Relaxed structures from a DFT study of SiH3SiH2 adsorbed on Co/Si-terminated CoSi2(110)

They can include metastable forms and reference structures, such as a clean host or a free molecule. Learned potentials proposed many of the starting structures, and made any amorphous part.

A slab (Co30H5Si62), relaxed in rev-vdW-DF2 with the first 54 atoms held:
97
Lattice="11.3475 0 0 -3.7825 10.6985 0 0 0 25" pbc="T T F"
Co 0 0 6
Si 6.935 0.446 6
Si 9.456 1.337 6
Co 5.043 1.783 6
Si 0.63 2.229 6
Si 3.152 3.12 6
Co -1.261 3.566 6
Si 5.674 4.012 6
Si 8.195 4.904 6
Co 3.783 5.349 6
Si -0.63 5.795 6
Si 1.891 6.687 6
Co -2.522 7.132 6
Si 4.413 7.578 6
Si 6.935 8.47 6
Co 2.522 8.915 6
Si -1.891 9.361 6
Si 0.63 10.253 6
Si 1.261 0.446 7.891
Co 8.195 0.892 7.891
Si 3.783 1.337 7.891
Si 6.304 2.229 7.891
Co 1.891 2.675 7.891
Si 8.826 3.12 7.891
Si 0 4.012 7.891
Co 6.935 4.458 7.891
Si 2.522 4.904 7.891
Si 5.043 5.795 7.891
Co 0.63 6.241 7.891
Si 7.565 6.687 7.891
Si -1.261 7.578 7.891
Co 5.674 8.024 7.891
Si 1.261 8.47 7.891
Si 3.782 9.361 7.891
Co -0.63 9.807 7.891
Si 6.304 10.253 7.891
Co 0 0 9.783
Si 6.935 0.446 9.783
Si 9.456 1.337 9.783
Co 5.043 1.783 9.783
Si 0.63 2.229 9.783
Si 3.152 3.12 9.783
Co -1.261 3.566 9.783
Si 5.674 4.012 9.783
Si 8.195 4.904 9.783
Co 3.783 5.349 9.783
Si -0.63 5.795 9.783
Si 1.891 6.687 9.783
Co -2.522 7.132 9.783
Si 4.413 7.578 9.783
Si 6.935 8.47 9.783
Co 2.522 8.915 9.783
Si -1.891 9.361 9.783
Si 0.63 10.253 9.783
Co 8.178 0.864 11.641
Co 6.906 4.463 11.639
Co 0.612 6.228 11.592
Co 5.721 8.044 11.625
Co -0.606 9.799 11.647
Si 1.278 0.451 11.692
Si 3.795 1.34 11.692
Si 6.29 2.223 11.695
Co 1.905 2.701 11.652
Si 8.806 3.109 11.693
Si -0.032 4.004 11.711
Si 2.541 4.933 11.732
Si 5.014 5.781 11.711
Si 7.585 6.678 11.708
Si -1.274 7.573 11.708
Si 1.291 8.454 11.732
Si 3.747 9.354 11.711
Si 6.327 10.274 11.711
Si 4.55 7.628 13.384
Si 0.644 2.247 13.536
Co 0.023 0.028 13.563
Si 6.944 0.407 13.575
Si 9.404 1.31 13.568
Co 5.043 1.782 13.555
Si 3.161 3.157 13.562
Co 10.05 3.546 13.569
Si 5.659 4.049 13.579
Si 8.129 4.876 13.578
Si -0.635 5.782 13.584
Si 1.646 6.594 13.553
Co -2.517 7.119 13.564
Si 6.941 8.476 13.614
Si -1.852 9.377 13.573
Si 0.651 10.222 13.569
Co 3.714 5.508 13.717
Co 2.564 8.746 13.717
H 3.877 5.486 15.278
H 2.658 8.862 15.28
Si 3.314 7.192 15.455
Si 5.557 7.995 15.747
H 6.419 6.988 16.443
H 5.58 9.327 16.43
H 2.424 6.873 16.617

A slab (Co30H5Si62), relaxed in rev-vdW-DF2 with the first 54 atoms held:
97
Lattice="11.3475 0 0 -3.7825 10.6985 0 0 0 25" pbc="T T F"
Co 0 0 6
Si 6.935 0.446 6
Si 9.456 1.337 6
Co 5.043 1.783 6
Si 0.63 2.229 6
Si 3.152 3.12 6
Co -1.261 3.566 6
Si 5.674 4.012 6
Si 8.195 4.904 6
Co 3.783 5.349 6
Si -0.63 5.795 6
Si 1.891 6.687 6
Co -2.522 7.132 6
Si 4.413 7.578 6
Si 6.935 8.47 6
Co 2.522 8.915 6
Si -1.891 9.361 6
Si 0.63 10.253 6
Si 1.261 0.446 7.891
Co 8.195 0.892 7.891
Si 3.783 1.337 7.891
Si 6.304 2.229 7.891
Co 1.891 2.675 7.891
Si 8.826 3.12 7.891
Si 0 4.012 7.891
Co 6.935 4.458 7.891
Si 2.522 4.904 7.891
Si 5.043 5.795 7.891
Co 0.63 6.241 7.891
Si 7.565 6.687 7.891
Si -1.261 7.578 7.891
Co 5.674 8.024 7.891
Si 1.261 8.47 7.891
Si 3.782 9.361 7.891
Co -0.63 9.807 7.891
Si 6.304 10.253 7.891
Co 0 0 9.783
Si 6.935 0.446 9.783
Si 9.456 1.337 9.783
Co 5.043 1.783 9.783
Si 0.63 2.229 9.783
Si 3.152 3.12 9.783
Co -1.261 3.566 9.783
Si 5.674 4.012 9.783
Si 8.195 4.904 9.783
Co 3.783 5.349 9.783
Si -0.63 5.795 9.783
Si 1.891 6.687 9.783
Co -2.522 7.132 9.783
Si 4.413 7.578 9.783
Si 6.935 8.47 9.783
Co 2.522 8.915 9.783
Si -1.891 9.361 9.783
Si 0.63 10.253 9.783
Co 0.613 6.242 11.623
Co 5.692 8.012 11.611
Co -0.648 9.766 11.642
Si 1.268 0.466 11.671
Co 8.193 0.881 11.662
Si 3.77 1.308 11.662
Si 6.301 2.213 11.664
Co 1.919 2.719 11.662
Si 8.828 3.12 11.668
Si -0.021 4.024 11.698
Co 6.918 4.467 11.67
Si 5.01 5.797 11.736
Si 7.585 6.697 11.714
Si 1.278 8.454 11.702
Si 3.779 9.341 11.68
Si 6.325 10.255 11.677
Si 2.553 4.966 11.763
Si -1.311 7.54 11.76
Co 0.028 0.013 13.542
Si 6.877 0.402 13.501
Si 9.487 1.36 13.496
Co 5.003 1.756 13.507
Si 0.625 2.242 13.517
Si 3.178 3.187 13.546
Si 8.2 4.876 13.496
Si 6.881 8.513 13.545
Si -1.883 9.368 13.542
Co 10.071 3.585 13.561
Si 5.697 3.942 13.551
Si -0.579 5.82 13.608
Si 1.75 6.655 13.627
Si 4.529 7.728 13.574
Co 2.539 8.857 13.569
Si 0.63 10.214 13.553
Co 3.777 5.497 13.741
Co 8.762 7.117 13.752
H -2.107 7.283 15.196
H 3.741 5.619 15.322
Si 5.478 5.385 15.383
Si 7.493 6.681 15.67
H 7.165 7.885 16.505
H 5.295 4.568 16.631
H 8.151 5.702 16.609

A slab (Co30H5Si62), relaxed in rev-vdW-DF2 with the first 54 atoms held:
97
Lattice="11.3475 0 0 -3.7825 10.6985 0 0 0 25" pbc="T T F"
Co 0 0 6
Si 6.935 0.446 6
Si 9.456 1.337 6
Co 5.043 1.783 6
Si 0.63 2.229 6
Si 3.152 3.12 6
Co -1.261 3.566 6
Si 5.674 4.012 6
Si 8.195 4.904 6
Co 3.783 5.349 6
Si -0.63 5.795 6
Si 1.891 6.687 6
Co -2.522 7.132 6
Si 4.413 7.578 6
Si 6.935 8.47 6
Co 2.522 8.915 6
Si -1.891 9.361 6
Si 0.63 10.253 6
Si 1.261 0.446 7.891
Co 8.195 0.892 7.891
Si 3.783 1.337 7.891
Si 6.304 2.229 7.891
Co 1.891 2.675 7.891
Si 8.826 3.12 7.891
Si 0 4.012 7.891
Co 6.935 4.458 7.891
Si 2.522 4.904 7.891
Si 5.043 5.795 7.891
Co 0.63 6.241 7.891
Si 7.565 6.687 7.891
Si -1.261 7.578 7.891
Co 5.674 8.024 7.891
Si 1.261 8.47 7.891
Si 3.782 9.361 7.891
Co -0.63 9.807 7.891
Si 6.304 10.253 7.891
Co 0 0 9.783
Si 6.935 0.446 9.783
Si 9.456 1.337 9.783
Co 5.043 1.783 9.783
Si 0.63 2.229 9.783
Si 3.152 3.12 9.783
Co -1.261 3.566 9.783
Si 5.674 4.012 9.783
Si 8.195 4.904 9.783
Co 3.783 5.349 9.783
Si -0.63 5.795 9.783
Si 1.891 6.687 9.783
Co -2.522 7.132 9.783
Si 4.413 7.578 9.783
Si 6.935 8.47 9.783
Co 2.522 8.915 9.783
Si -1.891 9.361 9.783
Si 0.63 10.253 9.783
Co 8.193 0.882 11.624
Co 1.888 2.661 11.622
Co -0.623 9.797 11.613
Si 1.256 0.43 11.703
Si 3.793 1.338 11.686
Si 6.298 2.211 11.69
Si 8.849 3.103 11.699
Si -0.003 4.01 11.687
Co 6.951 4.452 11.663
Si 2.527 4.873 11.659
Si 5.05 5.79 11.668
Co 0.641 6.254 11.668
Si 7.562 6.695 11.684
Si -1.275 7.583 11.696
Co 5.647 8.039 11.684
Si 1.289 8.481 11.739
Si 3.727 9.374 11.745
Si 6.313 10.274 11.702
Si 0.688 2.253 13.545
Si 3.134 3.094 13.547
Si 5.632 3.986 13.493
Si 8.235 4.914 13.515
Co 3.785 5.333 13.514
Si -0.638 5.784 13.517
Si 4.331 7.561 13.492
Si 6.978 8.496 13.502
Si 0.515 10.282 13.545
Co -0.001 0.02 13.575
Si 6.999 0.502 13.576
Si 9.411 1.319 13.574
Co 5.048 1.76 13.566
Co -1.242 3.546 13.568
Si 1.865 6.612 13.569
Co 8.819 7.144 13.562
Si -1.848 9.401 13.576
Co 2.483 8.998 13.728
H 2.521 9.177 15.34
Si 1.574 7.816 15.56
H 0.222 8.235 16.043
H 4.189 6.448 16.7
Si 2.816 6.719 17.223
H 2.144 5.428 17.555
H 2.907 7.555 18.458

A slab (Co30H5Si62), relaxed in rev-vdW-DF2 with the first 54 atoms held:
97
Lattice="11.3475 0 0 -3.7825 10.6985 0 0 0 25" pbc="T T F"
Co 0 0 6
Si 6.935 0.446 6
Si 9.456 1.337 6
Co 5.043 1.783 6
Si 0.63 2.229 6
Si 3.152 3.12 6
Co -1.261 3.566 6
Si 5.674 4.012 6
Si 8.195 4.904 6
Co 3.783 5.349 6
Si -0.63 5.795 6
Si 1.891 6.687 6
Co -2.522 7.132 6
Si 4.413 7.578 6
Si 6.935 8.47 6
Co 2.522 8.915 6
Si -1.891 9.361 6
Si 0.63 10.253 6
Si 1.261 0.446 7.891
Co 8.195 0.892 7.891
Si 3.783 1.337 7.891
Si 6.304 2.229 7.891
Co 1.891 2.675 7.891
Si 8.826 3.12 7.891
Si 0 4.012 7.891
Co 6.935 4.458 7.891
Si 2.522 4.904 7.891
Si 5.043 5.795 7.891
Co 0.63 6.241 7.891
Si 7.565 6.687 7.891
Si -1.261 7.578 7.891
Co 5.674 8.024 7.891
Si 1.261 8.47 7.891
Si 3.782 9.361 7.891
Co -0.63 9.807 7.891
Si 6.304 10.253 7.891
Co 0 0 9.783
Si 6.935 0.446 9.783
Si 9.456 1.337 9.783
Co 5.043 1.783 9.783
Si 0.63 2.229 9.783
Si 3.152 3.12 9.783
Co -1.261 3.566 9.783
Si 5.674 4.012 9.783
Si 8.195 4.904 9.783
Co 3.783 5.349 9.783
Si -0.63 5.795 9.783
Si 1.891 6.687 9.783
Co -2.522 7.132 9.783
Si 4.413 7.578 9.783
Si 6.935 8.47 9.783
Co 2.522 8.915 9.783
Si -1.891 9.361 9.783
Si 0.63 10.253 9.783
Co 8.172 0.876 11.619
Co 1.917 2.696 11.64
Co 0.6 6.254 11.634
Co 5.701 8.007 11.617
Si 1.25 0.483 11.66
Si 3.798 1.35 11.692
Si 6.296 2.232 11.686
Si 8.834 3.093 11.662
Si 0.002 4.013 11.67
Co 6.937 4.464 11.671
Si 2.519 4.937 11.704
Si 5.024 5.803 11.701
Si 7.603 6.689 11.739
Si -1.297 7.567 11.729
Si 1.285 8.455 11.698
Si 3.791 9.336 11.701
Co -0.635 9.803 11.734
Si 6.294 10.248 11.663
Co 11.303 0.024 13.508
Si 9.416 1.338 13.522
Si 0.641 2.221 13.515
Si 3.159 3.135 13.537
Co -1.235 3.545 13.519
Si 5.649 4.044 13.515
Si 8.195 4.811 13.548
Si -0.624 5.769 13.549
Si -1.98 9.393 13.51
Si 0.76 10.283 13.456
Si 6.981 0.456 13.562
Co 5.064 1.805 13.571
Co 3.756 5.397 13.583
Si 1.806 6.661 13.567
Si 4.515 7.612 13.57
Si 6.868 8.505 13.58
Co 2.562 8.873 13.578
Co 8.811 7.16 13.738
H -1.209 9.591 15.03
Si 7.855 6.005 15.505
Si -1.728 8.058 15.615
H 6.526 6.374 16.075
H -0.418 7.691 16.235
H 8.72 5.46 16.608
H -2.592 8.703 16.658

A slab (Co30H5Si62), relaxed in rev-vdW-DF2 with the first 54 atoms held:
97
Lattice="11.3475 0 0 -3.7825 10.6985 0 0 0 25" pbc="T T F"
Co 0 0 6
Si 6.935 0.446 6
Si 9.456 1.337 6
Co 5.043 1.783 6
Si 0.63 2.229 6
Si 3.152 3.12 6
Co -1.261 3.566 6
Si 5.674 4.012 6
Si 8.195 4.904 6
Co 3.783 5.349 6
Si -0.63 5.795 6
Si 1.891 6.687 6
Co -2.522 7.132 6
Si 4.413 7.578 6
Si 6.935 8.47 6
Co 2.522 8.915 6
Si -1.891 9.361 6
Si 0.63 10.253 6
Si 1.261 0.446 7.891
Co 8.195 0.892 7.891
Si 3.783 1.337 7.891
Si 6.304 2.229 7.891
Co 1.891 2.675 7.891
Si 8.826 3.12 7.891
Si 0 4.012 7.891
Co 6.935 4.458 7.891
Si 2.522 4.904 7.891
Si 5.043 5.795 7.891
Co 0.63 6.241 7.891
Si 7.565 6.687 7.891
Si -1.261 7.578 7.891
Co 5.674 8.024 7.891
Si 1.261 8.47 7.891
Si 3.782 9.361 7.891
Co -0.63 9.807 7.891
Si 6.304 10.253 7.891
Co 0 0 9.783
Si 6.935 0.446 9.783
Si 9.456 1.337 9.783
Co 5.043 1.783 9.783
Si 0.63 2.229 9.783
Si 3.152 3.12 9.783
Co -1.261 3.566 9.783
Si 5.674 4.012 9.783
Si 8.195 4.904 9.783
Co 3.783 5.349 9.783
Si -0.63 5.795 9.783
Si 1.891 6.687 9.783
Co -2.522 7.132 9.783
Si 4.413 7.578 9.783
Si 6.935 8.47 9.783
Co 2.522 8.915 9.783
Si -1.891 9.361 9.783
Si 0.63 10.253 9.783
Co 1.88 2.683 11.633
Co 0.628 6.25 11.601
Co 5.673 8.036 11.621
Si 1.262 0.442 11.687
Co 8.182 0.861 11.662
Si 3.773 1.36 11.662
Si 6.31 2.233 11.666
Si 8.831 3.102 11.685
Si -0.017 4.021 11.697
Co 6.941 4.469 11.67
Si 2.525 4.913 11.685
Si 5.025 5.81 11.688
Si 7.571 6.711 11.698
Si -1.269 7.567 11.697
Co -0.602 9.801 11.673
Si 6.326 10.251 11.707
Si 1.299 8.471 11.751
Si 3.747 9.323 11.751
Si 6.896 0.418 13.522
Si 9.466 1.337 13.529
Co 5.047 1.794 13.509
Si 0.656 2.227 13.528
Si 3.144 3.135 13.536
Si 5.603 4.016 13.493
Si 8.243 4.916 13.502
Si -1.892 9.372 13.509
Co 10.085 3.557 13.561
Co 3.758 5.391 13.564
Si -0.582 5.808 13.562
Si 1.785 6.587 13.557
Co -2.52 7.142 13.572
Si 4.52 7.586 13.576
Si 6.898 8.446 13.581
Si 0.582 10.284 13.581
Co -3.772 10.693 13.575
Co 2.561 8.809 13.734
H 2.746 8.711 15.333
Si 1.169 9.229 15.6
H -1.402 7.42 16.358
H 1.543 10.366 16.504
H 0.705 6.339 16.932
Si -0.021 7.642 16.881
H -0.109 8.209 18.262
